Relaxed structures from a DFT study of these cases:
- a 2-atom Pt cluster on monolayer WS2
- a single Pt adatom on monolayer WS2
- a 3-atom Pt cluster on monolayer WS2
- a 4-atom Pt cluster on monolayer WS2
- a 5-atom Pt cluster on monolayer WS2
- a 6-atom Pt cluster on monolayer WS2

They can include metastable forms and reference structures, such as a clean host or a free molecule. Learned potentials proposed many of the starting structures, and made any amorphous part.

A slab (PtS32W16), relaxed in r2SCAN+rVV10:
49
Lattice="12.6804 0 0 6.3402 10.9816 0 0 0 21.6" pbc="T T F"
S 1.562 0.901 2.046
S 4.749 0.912 1.984
S 7.931 0.912 1.983
S 11.118 0.901 2.046
S 3.165 3.657 1.984
S 6.34 3.66 1.978
S 9.516 3.657 1.983
S 12.68 3.657 1.997
S 4.755 6.413 1.983
S 7.925 6.412 1.983
S 11.1 6.409 1.984
S 14.261 6.408 1.984
S 12.68 9.147 1.984
S 6.339 9.178 2.046
S 9.507 9.154 1.997
S 15.853 9.152 1.997
W 6.341 0 3.542
W 4.757 2.747 3.545
W 7.923 2.746 3.544
W 3.171 5.491 3.542
W 6.34 5.489 3.544
W 9.51 5.491 3.542
W 0 0 3.619
W 11.091 2.762 3.568
W 14.271 2.762 3.568
W 12.681 5.493 3.553
W 7.937 8.224 3.567
W 11.097 8.236 3.554
W 14.264 8.235 3.553
W 17.423 8.223 3.568
W 9.528 10.978 3.569
W 15.833 10.977 3.567
S 4.777 0.92 5.115
S 7.903 0.92 5.114
S 3.185 3.677 5.114
S 6.341 3.661 5.107
S 9.495 3.677 5.114
S 12.68 3.671 5.127
S 4.749 6.384 5.114
S 7.931 6.385 5.114
S 11.094 6.405 5.112
S 14.267 6.405 5.112
S 9.519 9.146 5.127
S 15.841 9.146 5.127
S 12.68 9.153 5.112
S 1.712 0.989 5.194
S 10.968 0.988 5.193
S 6.34 9.004 5.194
Pt 6.34 10.98 6.337

A slab (PtS32W16), relaxed in PBEsol:
49
Lattice="12.5852 0 0 6.2926 10.8991 0 0 0 21.4378" pbc="T T F"
S 1.545 0.893 2.015
S 4.715 0.906 1.952
S 7.87 0.907 1.953
S 11.039 0.892 2.015
S 3.142 3.63 1.953
S 6.293 3.634 1.95
S 9.442 3.63 1.953
S 12.585 3.631 1.965
S 4.721 6.362 1.953
S 7.864 6.362 1.953
S 11.016 6.36 1.955
S 14.154 6.36 1.955
S 6.294 9.114 2.015
S 9.437 9.083 1.965
S 12.585 9.078 1.955
S 15.733 9.084 1.966
W 6.292 0 3.516
W 4.721 2.726 3.518
W 7.864 2.726 3.52
W 11.007 2.741 3.538
W 14.163 2.741 3.539
W 3.147 5.449 3.516
W 6.293 5.447 3.52
W 9.438 5.449 3.516
W 12.585 5.451 3.528
W 7.877 8.162 3.539
W 11.013 8.173 3.528
W 14.157 8.174 3.528
W 17.293 8.162 3.538
W 9.455 10.895 3.538
W 15.715 10.895 3.539
W 0 0 3.597
S 4.739 0.913 5.091
S 7.845 0.913 5.091
S 3.161 3.648 5.091
S 6.292 3.632 5.085
S 9.425 3.648 5.091
S 12.585 3.64 5.101
S 4.713 6.339 5.091
S 7.872 6.338 5.092
S 11.009 6.356 5.09
S 14.161 6.356 5.09
S 9.445 9.08 5.101
S 12.585 9.085 5.09
S 15.726 9.079 5.101
S 1.708 0.985 5.171
S 10.878 0.986 5.171
S 6.292 8.927 5.171
Pt 0 -0.001 6.307

A slab (PtS32W16), relaxed in rev-vdW-DF2:
49
Lattice="12.6932 0 0 6.3466 10.9926 0 0 0 21.6218" pbc="T T F"
S 1.562 0.901 2.042
S 4.753 0.913 1.974
S 7.94 0.913 1.974
S 11.132 0.902 2.042
S 3.168 3.66 1.974
S 6.346 3.663 1.969
S 9.527 3.66 1.974
S 12.693 3.659 1.988
S 4.76 6.421 1.974
S 7.933 6.42 1.973
S 11.11 6.415 1.974
S 14.276 6.414 1.974
S 6.346 9.19 2.042
S 9.516 9.163 1.988
S 12.693 9.156 1.974
S 15.871 9.162 1.988
W 6.347 0 3.544
W 4.762 2.749 3.548
W 7.932 2.749 3.547
W 3.173 5.496 3.545
W 6.346 5.494 3.546
W 9.52 5.496 3.545
W 0 0 3.632
W 11.101 2.766 3.573
W 14.285 2.766 3.572
W 12.693 5.498 3.555
W 7.946 8.231 3.572
W 11.108 8.243 3.556
W 14.278 8.243 3.555
W 17.44 8.231 3.573
W 9.538 10.988 3.573
W 15.849 10.988 3.572
S 4.784 0.922 5.13
S 7.909 0.922 5.13
S 3.19 3.682 5.13
S 6.347 3.665 5.121
S 9.502 3.682 5.13
S 12.694 3.675 5.141
S 4.754 6.388 5.13
S 7.939 6.389 5.129
S 11.105 6.411 5.126
S 14.281 6.412 5.126
S 9.529 9.154 5.141
S 12.693 9.162 5.126
S 15.856 9.155 5.141
S 1.72 0.994 5.21
S 10.972 0.993 5.21
S 6.347 9.005 5.211
Pt 0 0 6.379

A slab (Pt2S32W16), relaxed in r2SCAN+rVV10:
50
Lattice="12.6804 0 0 6.3402 10.9816 0 0 0 21.6" pbc="T T F"
S 1.593 0.919 1.981
S 4.761 0.916 1.986
S 7.939 0.903 2.037
S 11.082 0.907 2.042
S 3.176 3.664 1.987
S 6.346 3.657 1.995
S 9.498 3.659 1.993
S 12.688 3.666 1.98
S 4.755 6.412 1.995
S 7.923 6.405 1.992
S 11.091 6.405 1.986
S 14.269 6.41 1.986
S 6.332 9.142 1.995
S 9.506 9.148 1.987
S 12.678 9.151 1.996
S 15.847 9.168 2.038
W 3.174 0.003 3.545
W 1.591 2.749 3.548
W 12.684 5.492 3.544
W 4.755 2.746 3.554
W 7.918 2.751 3.575
W 11.106 2.779 3.558
W 3.17 5.49 3.554
W 6.339 5.49 3.555
W 9.508 5.489 3.554
W 4.756 8.226 3.576
W 7.922 8.235 3.555
W 11.09 8.233 3.552
W 14.253 8.222 3.566
W 6.374 10.975 3.56
W 12.663 10.979 3.566
W 15.841 10.975 3.602
S 1.605 0.92 5.117
S 4.739 0.918 5.119
S 11.222 0.99 5.124
S 3.171 3.661 5.115
S 6.328 3.67 5.125
S 9.513 3.668 5.125
S 12.694 3.675 5.116
S 4.758 6.389 5.125
S 7.925 6.406 5.117
S 11.095 6.404 5.112
S 14.258 6.389 5.119
S 12.668 9.144 5.123
S 6.347 9.151 5.126
S 9.508 9.152 5.113
S 7.821 0.957 5.189
S 15.834 9.033 5.191
Pt 9.597 0.035 6.381
Pt 11.75 1.321 7.182

A slab (Pt2S32W16), relaxed in r2SCAN+rVV10:
50
Lattice="12.6804 0 0 6.3402 10.9816 0 0 0 21.6" pbc="T T F"
S 1.595 0.902 2.016
S 4.746 0.904 2.017
S 7.906 0.923 1.983
S 11.113 0.921 1.982
S 3.172 3.643 1.989
S 6.337 3.657 1.992
S 9.508 3.673 1.993
S 12.684 3.656 1.988
S 4.765 6.383 1.966
S 7.932 6.421 2.017
S 11.087 6.423 2.016
S 14.257 6.383 1.964
S 9.51 9.146 2.044
S 6.37 9.157 2.018
S 12.65 9.159 2.014
S 15.85 9.152 1.985
W 9.51 0.024 3.538
W 11.098 2.749 3.547
W 3.17 5.483 3.534
W 4.772 8.213 3.517
W 14.246 8.214 3.516
W 6.344 0.004 3.578
W 12.677 0.006 3.577
W 1.586 2.743 3.561
W 4.756 2.743 3.564
W 7.923 2.748 3.552
W 6.338 5.485 3.555
W 9.51 5.492 3.573
W 12.683 5.485 3.551
W 7.926 8.237 3.605
W 11.097 8.239 3.604
W 9.511 10.979 3.596
S 1.578 0.927 5.142
S 4.763 0.924 5.144
S 7.938 0.927 5.117
S 11.082 0.929 5.115
S 3.169 3.668 5.117
S 6.341 3.659 5.123
S 9.512 3.653 5.119
S 12.679 3.659 5.118
S 4.747 6.397 5.102
S 7.917 6.391 5.141
S 11.106 6.391 5.139
S 14.271 6.398 5.1
S 15.848 9.174 5.052
S 6.294 9.171 5.173
S 9.511 9.153 5.169
S 12.732 9.167 5.173
Pt 14.578 9.132 6.833
Pt 17.193 9.128 6.797

A slab (Pt2S32W16, net moment 2 μB), relaxed in r2SCAN+rVV10:
50
Lattice="12.6804 0 0 6.3402 10.9816 0 0 0 21.6" pbc="T T F"
S 1.59 0.91 1.989
S 4.756 0.913 1.989
S 7.92 0.91 1.987
S 11.096 0.915 1.99
S 3.173 3.663 1.984
S 6.338 3.661 1.983
S 9.512 3.667 1.988
S 12.679 3.667 1.988
S 4.754 6.403 1.984
S 7.926 6.406 1.989
S 11.094 6.441 2.043
S 14.265 6.406 1.989
S 9.54 9.133 2.043
S 12.65 9.134 2.043
S 15.844 9.149 1.987
S 6.347 9.15 1.988
W 1.587 2.746 3.546
W 7.924 2.746 3.545
W 4.755 8.235 3.545
W 0.002 -0.001 3.553
W 3.177 0.014 3.562
W 6.335 0.015 3.562
W 9.509 -0.001 3.552
W 4.755 2.748 3.551
W 11.096 2.747 3.553
W 3.172 5.49 3.552
W 6.337 5.489 3.551
W 9.494 5.489 3.562
W 12.696 5.49 3.561
W 7.916 8.223 3.562
W 11.096 8.236 3.644
W 14.275 8.224 3.562
S 1.581 0.927 5.115
S 4.755 0.929 5.13
S 7.931 0.928 5.116
S 11.095 0.915 5.112
S 9.502 3.649 5.116
S 3.172 3.661 5.112
S 6.339 3.661 5.112
S 12.689 3.651 5.115
S 4.756 6.405 5.112
S 7.912 6.398 5.13
S 14.277 6.399 5.13
S 6.326 9.149 5.116
S 15.864 9.15 5.116
S 11.095 6.297 5.178
S 9.416 9.205 5.179
S 12.775 9.205 5.179
Pt 11.096 8.236 6.558
Pt 11.095 8.234 8.914

A slab (Pt2S32W16), relaxed in PBEsol:
50
Lattice="12.5852 0 0 6.2926 10.8991 0 0 0 21.4378" pbc="T T F"
S 1.582 0.912 1.947
S 12.594 3.639 1.946
S 4.727 0.91 1.957
S 7.88 0.895 2.01
S 10.996 0.899 2.01
S 3.153 3.637 1.957
S 6.297 3.629 1.964
S 9.424 3.632 1.959
S 4.718 6.364 1.964
S 7.863 6.357 1.96
S 11.008 6.358 1.955
S 14.163 6.363 1.957
S 6.284 9.071 1.961
S 9.437 9.079 1.956
S 12.585 9.083 1.968
S 15.727 9.101 2.01
W 3.149 0.003 3.517
W 1.577 2.727 3.52
W 4.719 2.725 3.528
W 7.859 2.731 3.548
W 11.022 2.76 3.526
W 3.146 5.449 3.528
W 6.292 5.449 3.527
W 9.436 5.448 3.526
W 12.589 5.45 3.516
W 4.721 8.165 3.549
W 7.863 8.173 3.527
W 11.007 8.172 3.527
W 14.146 8.161 3.543
W 6.327 10.891 3.528
W 12.568 10.896 3.543
W 15.722 10.893 3.581
S 1.588 0.915 5.096
S 4.7 0.911 5.099
S 11.146 0.987 5.09
S 3.145 3.633 5.092
S 6.28 3.644 5.103
S 9.443 3.64 5.101
S 12.597 3.643 5.096
S 4.723 6.341 5.103
S 14.15 6.339 5.098
S 7.866 6.358 5.093
S 11.012 6.354 5.089
S 6.3 9.083 5.102
S 9.436 9.085 5.09
S 12.572 9.075 5.103
S 7.757 0.957 5.171
S 15.718 8.958 5.173
Pt 9.525 0.037 6.352
Pt 11.689 1.328 7.137

A slab (Pt2S32W16), relaxed in rev-vdW-DF2:
50
Lattice="12.6932 0 0 6.3466 10.9926 0 0 0 21.6218" pbc="T T F"
S 1.595 0.919 1.97
S 4.766 0.916 1.976
S 7.949 0.903 2.034
S 11.09 0.907 2.038
S 3.179 3.667 1.976
S 6.354 3.66 1.985
S 9.507 3.662 1.984
S 12.701 3.669 1.969
S 4.76 6.421 1.985
S 7.931 6.412 1.981
S 11.102 6.411 1.975
S 14.283 6.418 1.976
S 6.337 9.151 1.985
S 9.516 9.158 1.976
S 12.694 9.161 1.986
S 15.863 9.18 2.034
W 3.177 0.002 3.548
W 12.697 5.498 3.546
W 4.76 2.748 3.555
W 1.592 2.751 3.55
W 7.926 2.756 3.58
W 11.117 2.784 3.561
W 3.173 5.496 3.555
W 6.346 5.496 3.557
W 9.517 5.495 3.557
W 4.762 8.234 3.582
W 7.93 8.243 3.557
W 11.102 8.242 3.553
W 14.267 8.229 3.57
W 6.382 10.985 3.562
W 12.674 10.99 3.571
W 15.857 10.987 3.617
S 1.607 0.922 5.132
S 4.741 0.92 5.135
S 11.24 0.994 5.14
S 3.174 3.664 5.129
S 6.332 3.676 5.141
S 9.524 3.673 5.142
S 12.708 3.679 5.132
S 4.763 6.393 5.141
S 7.934 6.412 5.131
S 11.106 6.411 5.127
S 14.273 6.393 5.135
S 6.356 9.161 5.143
S 9.519 9.161 5.128
S 12.679 9.153 5.138
S 7.822 0.963 5.207
S 15.85 9.034 5.209
Pt 9.601 0.033 6.421
Pt 11.776 1.329 7.218

A slab (Pt2S32W16, net moment 2 μB), relaxed in PBEsol:
50
Lattice="12.5852 0 0 6.2926 10.8991 0 0 0 21.4378" pbc="T T F"
S 3.146 3.631 1.946
S 6.293 3.634 1.948
S 4.721 6.359 1.947
S 1.584 0.902 1.956
S 4.718 0.904 1.959
S 7.856 0.902 1.958
S 11.011 0.908 1.956
S 9.438 3.645 1.957
S 12.585 3.646 1.957
S 7.87 6.361 1.958
S 11.014 6.4 2.019
S 14.152 6.361 1.958
S 6.302 9.076 1.957
S 9.476 9.063 2.019
S 12.549 9.061 2.019
S 15.721 9.077 1.958
W 3.154 0.015 3.54
W 6.284 0.014 3.538
W 1.575 2.726 3.516
W 4.719 2.729 3.518
W 7.864 2.726 3.517
W 11.012 2.728 3.52
W 3.15 5.447 3.515
W 6.29 5.448 3.518
W 12.602 5.449 3.54
W 9.423 5.45 3.538
W 4.72 8.172 3.517
W 7.858 8.16 3.539
W 14.166 8.159 3.54
W 6.295 10.898 3.519
W 15.729 10.898 3.522
W 11.012 8.174 3.631
S 1.562 0.922 5.092
S 4.72 0.931 5.107
S 7.873 0.921 5.092
S 11.014 0.909 5.083
S 3.148 3.635 5.084
S 6.29 3.635 5.085
S 9.433 3.619 5.091
S 12.592 3.617 5.092
S 7.847 6.347 5.107
S 14.18 6.345 5.107
S 4.718 6.354 5.085
S 6.277 9.085 5.091
S 15.747 9.083 5.092
S 11.012 6.242 5.167
S 9.338 9.141 5.167
S 12.685 9.141 5.167
Pt 11.012 8.174 6.526
Pt 11.012 8.174 8.875

A slab (Pt2S32W16, net moment 2 μB), relaxed in rev-vdW-DF2:
50
Lattice="12.6932 0 0 6.3466 10.9926 0 0 0 21.6218" pbc="T T F"
S 1.593 0.911 1.979
S 4.76 0.914 1.98
S 7.927 0.911 1.979
S 11.107 0.916 1.98
S 3.175 3.665 1.973
S 6.345 3.665 1.973
S 9.521 3.673 1.979
S 12.692 3.672 1.979
S 4.76 6.41 1.973
S 7.935 6.413 1.98
S 11.107 6.449 2.038
S 14.279 6.413 1.98
S 9.552 9.142 2.038
S 12.661 9.142 2.038
S 6.355 9.158 1.979
S 15.859 9.157 1.979
W 1.588 2.749 3.548
W 7.931 2.749 3.548
W 4.76 8.242 3.548
W 3.181 0.015 3.567
W 6.339 0.015 3.567
W 4.76 2.752 3.552
W 11.107 2.751 3.554
W 3.176 5.495 3.552
W 6.344 5.495 3.552
W 9.503 5.495 3.567
W 12.71 5.495 3.566
W 7.924 8.23 3.567
W 14.29 8.23 3.567
W 6.349 10.991 3.554
W 15.864 10.991 3.554
W 11.107 8.244 3.653
S 1.58 0.929 5.131
S 4.76 0.934 5.146
S 7.94 0.929 5.131
S 11.106 0.916 5.126
S 3.175 3.665 5.127
S 6.345 3.665 5.127
S 9.512 3.651 5.131
S 12.701 3.652 5.131
S 4.76 6.411 5.127
S 7.918 6.403 5.146
S 14.295 6.404 5.146
S 6.332 9.16 5.131
S 15.881 9.16 5.131
S 11.107 6.298 5.197
S 9.421 9.218 5.197
S 12.792 9.217 5.197
Pt 11.107 8.244 6.59
Pt 11.107 8.243 8.959

A slab (Pt3S32W16, net moment 2 μB), relaxed in r2SCAN+rVV10:
51
Lattice="12.6804 0 0 6.3402 10.9816 0 0 0 21.6" pbc="T T F"
S 1.589 0.913 2.021
S 4.752 0.91 2.024
S 7.929 0.916 1.999
S 11.092 0.918 1.999
S 3.173 3.661 1.994
S 6.346 3.66 1.996
S 9.51 3.66 2.003
S 12.676 3.662 1.998
S 4.759 6.405 1.993
S 7.928 6.401 1.995
S 11.095 6.403 1.996
S 14.263 6.407 1.994
S 6.341 9.15 1.994
S 9.514 9.158 2.024
S 12.685 9.151 1.994
S 15.851 9.155 1.995
W 3.168 0 3.594
W 9.509 0.001 3.562
W 7.924 2.743 3.564
W 11.094 2.745 3.564
W 4.76 2.755 3.562
W 14.261 2.762 3.558
W 6.342 5.488 3.558
W 9.51 5.491 3.562
W 12.678 5.492 3.558
W 15.85 5.493 3.552
W 7.918 8.225 3.561
W 11.109 8.224 3.558
W 14.268 8.235 3.556
W 17.433 8.235 3.553
W 12.696 10.975 3.562
W 19.004 10.976 3.56
S 1.53 0.949 5.116
S 4.79 0.943 5.141
S 7.931 0.914 5.127
S 11.089 0.917 5.129
S 3.174 3.671 5.12
S 6.344 3.666 5.126
S 9.51 3.662 5.124
S 12.675 3.669 5.126
S 4.754 6.407 5.115
S 7.923 6.4 5.124
S 11.099 6.402 5.124
S 14.268 6.406 5.118
S 6.335 9.142 5.121
S 9.505 9.105 5.139
S 12.689 9.145 5.125
S 15.853 9.148 5.119
Pt 3.977 1 7.165
Pt 9.045 9.781 7.162
Pt 1.403 1.017 7.417

A slab (Pt3S32W16, net moment 2 μB), relaxed in r2SCAN+rVV10:
51
Lattice="12.6804 0 0 6.3402 10.9816 0 0 0 21.6" pbc="T T F"
S 1.588 0.913 2.02
S 4.75 0.909 2.023
S 7.929 0.916 1.995
S 11.091 0.918 1.997
S 3.171 3.662 1.993
S 6.346 3.66 1.995
S 9.511 3.661 2.003
S 12.676 3.662 1.997
S 4.758 6.404 1.992
S 7.929 6.401 1.995
S 11.095 6.401 1.995
S 14.264 6.406 1.993
S 12.684 9.15 1.992
S 6.34 9.15 1.992
S 9.512 9.159 2.023
S 15.85 9.154 1.994
W 3.169 0.001 3.595
W 9.509 0.001 3.561
W 7.926 2.744 3.563
W 11.095 2.745 3.564
W 4.76 2.757 3.561
W 14.262 2.763 3.56
W 6.343 5.489 3.558
W 9.512 5.491 3.564
W 12.679 5.491 3.559
W 15.851 5.493 3.554
W 4.753 8.235 3.553
W 7.918 8.226 3.561
W 11.109 8.225 3.558
W 14.268 8.235 3.557
W 12.697 10.976 3.559
W 19.004 10.975 3.56
S 1.53 0.947 5.118
S 4.793 0.941 5.138
S 7.93 0.914 5.127
S 11.088 0.916 5.129
S 3.175 3.671 5.123
S 6.343 3.665 5.126
S 9.51 3.66 5.125
S 12.676 3.668 5.129
S 4.754 6.407 5.117
S 7.922 6.401 5.126
S 11.1 6.403 5.127
S 14.268 6.407 5.119
S 6.333 9.142 5.123
S 9.507 9.105 5.138
S 12.688 9.146 5.126
S 15.851 9.148 5.12
Pt 4.022 0.975 7.174
Pt 9.092 9.756 7.173
Pt 1.443 0.998 7.406

A slab (Pt3S32W16, net moment 2 μB), relaxed in r2SCAN+rVV10:
51
Lattice="12.6804 0 0 6.3402 10.9816 0 0 0 21.6" pbc="T T F"
S 1.587 0.917 1.995
S 4.755 0.916 1.997
S 7.936 0.908 2.028
S 11.083 0.909 2.03
S 3.171 3.659 2
S 6.34 3.66 1.995
S 9.508 3.663 1.99
S 12.684 3.661 1.991
S 4.755 6.404 1.994
S 7.924 6.405 1.991
S 11.096 6.406 1.99
S 14.267 6.402 1.991
S 6.343 9.15 1.991
S 9.51 9.155 1.992
S 12.677 9.153 1.992
S 15.851 9.165 2.03
W 3.17 0.002 3.56
W 9.507 0.002 3.614
W 4.757 2.745 3.562
W 14.264 2.745 3.561
W 7.924 2.758 3.56
W 11.097 2.766 3.555
W 3.17 5.492 3.56
W 6.339 5.49 3.558
W 9.51 5.495 3.554
W 12.682 5.489 3.555
W 4.771 8.226 3.56
W 7.928 8.235 3.554
W 11.091 8.235 3.555
W 14.249 8.224 3.556
W 6.354 10.974 3.56
W 12.67 10.977 3.563
S 1.591 0.915 5.127
S 4.749 0.916 5.127
S 11.144 0.947 5.133
S 3.17 3.661 5.122
S 6.339 3.666 5.126
S 9.511 3.674 5.124
S 12.682 3.668 5.123
S 4.759 6.399 5.126
S 7.928 6.407 5.118
S 11.094 6.407 5.117
S 14.26 6.399 5.123
S 6.353 9.145 5.125
S 9.51 9.149 5.119
S 12.669 9.144 5.125
S 15.847 9.087 5.128
S 7.879 0.941 5.152
Pt 8.385 0.572 7.308
Pt 10.897 0.627 7.272
Pt 15.854 9.314 7.313

A slab (Pt3S32W16), relaxed in r2SCAN+rVV10:
51
Lattice="12.6804 0 0 6.3402 10.9816 0 0 0 21.6" pbc="T T F"
S 1.585 0.903 1.99
S 4.756 0.907 1.996
S 7.925 0.916 2.004
S 11.094 0.907 1.996
S 3.178 3.662 2.004
S 6.349 3.664 1.999
S 9.502 3.664 1.999
S 12.672 3.662 2.004
S 4.764 6.411 1.999
S 7.925 6.407 2.008
S 11.087 6.411 1.999
S 14.265 6.413 1.987
S 6.342 9.15 2.005
S 9.509 9.15 2.005
S 12.678 9.15 2.001
S 15.853 9.15 2.002
W 1.585 2.73 3.548
W 0.003 0.001 3.564
W 3.168 0.001 3.564
W 4.771 2.736 3.556
W 7.925 2.748 3.568
W 11.079 2.736 3.556
W 6.339 5.491 3.568
W 9.511 5.491 3.568
W 12.681 5.507 3.554
W 15.85 5.507 3.554
W 4.757 8.236 3.567
W 7.925 8.237 3.57
W 11.094 8.236 3.567
W 14.265 8.235 3.561
W 12.679 10.979 3.564
W 15.852 10.979 3.564
S 1.585 0.92 5.127
S 4.756 0.915 5.128
S 7.925 0.912 5.127
S 11.095 0.915 5.128
S 3.18 3.661 5.101
S 6.339 3.659 5.131
S 9.511 3.659 5.131
S 12.67 3.661 5.101
S 4.75 6.405 5.13
S 7.925 6.406 5.132
S 11.1 6.405 5.13
S 14.265 6.407 5.124
S 12.682 9.15 5.127
S 15.849 9.15 5.127
S 6.34 9.155 5.13
S 9.511 9.155 5.13
Pt 2.804 3.633 7.285
Pt 13.047 3.633 7.285
Pt 14.265 3.627 9.424

A slab (Pt3S32W16, net moment 2 μB), relaxed in PBEsol:
51
Lattice="12.5852 0 0 6.2926 10.8991 0 0 0 21.4378" pbc="T T F"
S 1.579 0.905 1.991
S 4.712 0.9 1.996
S 7.868 0.908 1.964
S 11.008 0.91 1.964
S 3.147 3.634 1.959
S 6.298 3.632 1.961
S 9.44 3.632 1.969
S 12.581 3.635 1.964
S 4.722 6.356 1.959
S 7.869 6.353 1.961
S 11.013 6.356 1.964
S 14.155 6.358 1.962
S 6.292 9.081 1.959
S 9.442 9.093 1.996
S 12.587 9.082 1.963
S 15.73 9.085 1.962
W 9.438 0.001 3.533
W 4.724 2.737 3.533
W 7.866 2.723 3.534
W 11.013 2.724 3.536
W 14.156 2.742 3.532
W 6.296 5.448 3.528
W 12.584 5.45 3.533
W 3.147 5.452 3.526
W 9.44 5.45 3.534
W 4.718 8.173 3.526
W 7.858 8.164 3.533
W 11.025 8.164 3.536
W 14.161 8.173 3.53
W 12.601 10.893 3.536
W 18.861 10.892 3.532
W 3.143 0.002 3.576
S 1.512 0.943 5.101
S 4.759 0.939 5.12
S 7.872 0.908 5.105
S 11.004 0.909 5.106
S 3.152 3.642 5.101
S 6.296 3.639 5.101
S 9.438 3.633 5.101
S 12.58 3.639 5.106
S 4.719 6.358 5.092
S 7.862 6.351 5.101
S 11.015 6.352 5.104
S 14.162 6.358 5.096
S 9.432 9.033 5.12
S 6.287 9.073 5.101
S 12.595 9.077 5.106
S 15.733 9.079 5.096
Pt 3.972 0.984 7.149
Pt 9 9.692 7.149
Pt 1.397 1.01 7.343

A slab (Pt3S32W16, net moment 2 μB), relaxed in rev-vdW-DF2:
51
Lattice="12.6932 0 0 6.3466 10.9926 0 0 0 21.6218" pbc="T T F"
S 1.592 0.913 2.014
S 4.752 0.909 2.016
S 7.936 0.917 1.985
S 11.104 0.918 1.987
S 3.174 3.664 1.982
S 6.352 3.663 1.984
S 9.52 3.663 1.992
S 12.69 3.666 1.987
S 4.763 6.411 1.981
S 7.936 6.409 1.984
S 11.108 6.41 1.985
S 14.277 6.412 1.983
S 6.346 9.16 1.982
S 9.522 9.171 2.016
S 12.696 9.159 1.983
S 15.866 9.163 1.983
W 3.172 0.001 3.606
W 9.519 0.001 3.563
W 7.933 2.746 3.566
W 11.107 2.748 3.567
W 4.764 2.76 3.564
W 14.278 2.766 3.564
W 6.35 5.495 3.56
W 9.522 5.497 3.565
W 12.692 5.497 3.563
W 15.867 5.499 3.555
W 7.926 8.235 3.564
W 11.12 8.234 3.563
W 14.283 8.243 3.56
W 17.451 8.243 3.556
W 12.709 10.986 3.563
W 19.023 10.985 3.564
S 1.53 0.948 5.138
S 7.938 0.914 5.143
S 11.097 0.916 5.145
S 3.179 3.677 5.139
S 6.349 3.67 5.141
S 9.52 3.665 5.141
S 12.688 3.672 5.145
S 4.759 6.413 5.132
S 7.93 6.407 5.141
S 11.109 6.408 5.143
S 14.284 6.413 5.135
S 6.339 9.15 5.139
S 12.703 9.155 5.142
S 15.868 9.157 5.135
S 4.799 0.944 5.158
S 9.515 9.113 5.159
Pt 4.043 0.973 7.233
Pt 9.112 9.753 7.233
Pt 1.44 1.001 7.419

A slab (Pt3S32W16), relaxed in PBEsol:
51
Lattice="12.5852 0 0 6.2926 10.8991 0 0 0 21.4378" pbc="T T F"
S 1.573 0.898 1.96
S 4.72 0.899 1.964
S 7.866 0.909 1.972
S 11.011 0.899 1.964
S 3.154 3.635 1.974
S 6.302 3.637 1.967
S 9.43 3.638 1.967
S 12.578 3.635 1.974
S 4.727 6.363 1.968
S 7.866 6.359 1.977
S 11.004 6.363 1.968
S 14.158 6.364 1.957
S 6.294 9.082 1.974
S 9.437 9.082 1.974
S 12.583 9.081 1.97
S 15.734 9.081 1.97
W 0.003 0.002 3.537
W 3.143 0.002 3.537
W 1.573 2.71 3.524
W 4.735 2.715 3.528
W 7.866 2.727 3.54
W 10.996 2.715 3.528
W 6.291 5.449 3.541
W 9.44 5.449 3.541
W 12.586 5.465 3.529
W 15.731 5.465 3.529
W 4.721 8.174 3.54
W 7.866 8.175 3.543
W 11.011 8.174 3.54
W 14.158 8.172 3.534
W 12.584 10.897 3.537
W 15.733 10.897 3.537
S 1.573 0.915 5.107
S 4.72 0.908 5.104
S 7.866 0.905 5.104
S 11.011 0.908 5.104
S 3.158 3.633 5.082
S 6.292 3.631 5.107
S 9.44 3.631 5.107
S 12.573 3.633 5.082
S 4.716 6.357 5.107
S 7.866 6.358 5.108
S 11.016 6.357 5.107
S 14.158 6.358 5.103
S 6.292 9.086 5.107
S 9.439 9.086 5.107
S 12.587 9.081 5.104
S 15.729 9.081 5.104
Pt 2.793 3.602 7.253
Pt 12.938 3.602 7.253
Pt 14.158 3.578 9.389

A slab (Pt3S32W16, net moment 0.2 μB), relaxed in rev-vdW-DF2:
51
Lattice="12.6932 0 0 6.3466 10.9926 0 0 0 21.6218" pbc="T T F"
S 1.587 0.906 1.982
S 4.761 0.906 1.986
S 7.933 0.917 1.994
S 11.106 0.906 1.986
S 3.179 3.666 1.996
S 6.356 3.669 1.989
S 9.51 3.669 1.989
S 12.687 3.666 1.996
S 4.768 6.418 1.99
S 7.933 6.414 1.999
S 11.099 6.418 1.99
S 14.28 6.419 1.979
S 6.348 9.16 1.996
S 9.518 9.16 1.996
S 12.691 9.159 1.992
S 15.869 9.159 1.992
W 0.002 0.001 3.568
W 3.171 0.001 3.568
W 1.587 2.733 3.555
W 4.777 2.738 3.557
W 11.09 2.738 3.557
W 7.933 2.75 3.57
W 6.345 5.496 3.572
W 9.521 5.496 3.572
W 12.694 5.513 3.559
W 15.866 5.513 3.559
W 4.761 8.245 3.57
W 7.933 8.245 3.574
W 11.105 8.245 3.57
W 14.28 8.243 3.564
W 12.692 10.99 3.567
W 15.868 10.99 3.567
S 1.587 0.92 5.145
S 4.761 0.917 5.143
S 7.933 0.914 5.143
S 11.105 0.917 5.143
S 3.187 3.664 5.117
S 6.345 3.662 5.146
S 9.522 3.662 5.146
S 12.679 3.664 5.117
S 4.756 6.412 5.146
S 7.933 6.412 5.148
S 11.11 6.412 5.146
S 14.28 6.414 5.141
S 6.346 9.164 5.147
S 9.52 9.164 5.147
S 12.695 9.159 5.143
S 15.865 9.159 5.143
Pt 2.819 3.635 7.317
Pt 13.047 3.635 7.317
Pt 14.28 3.611 9.473
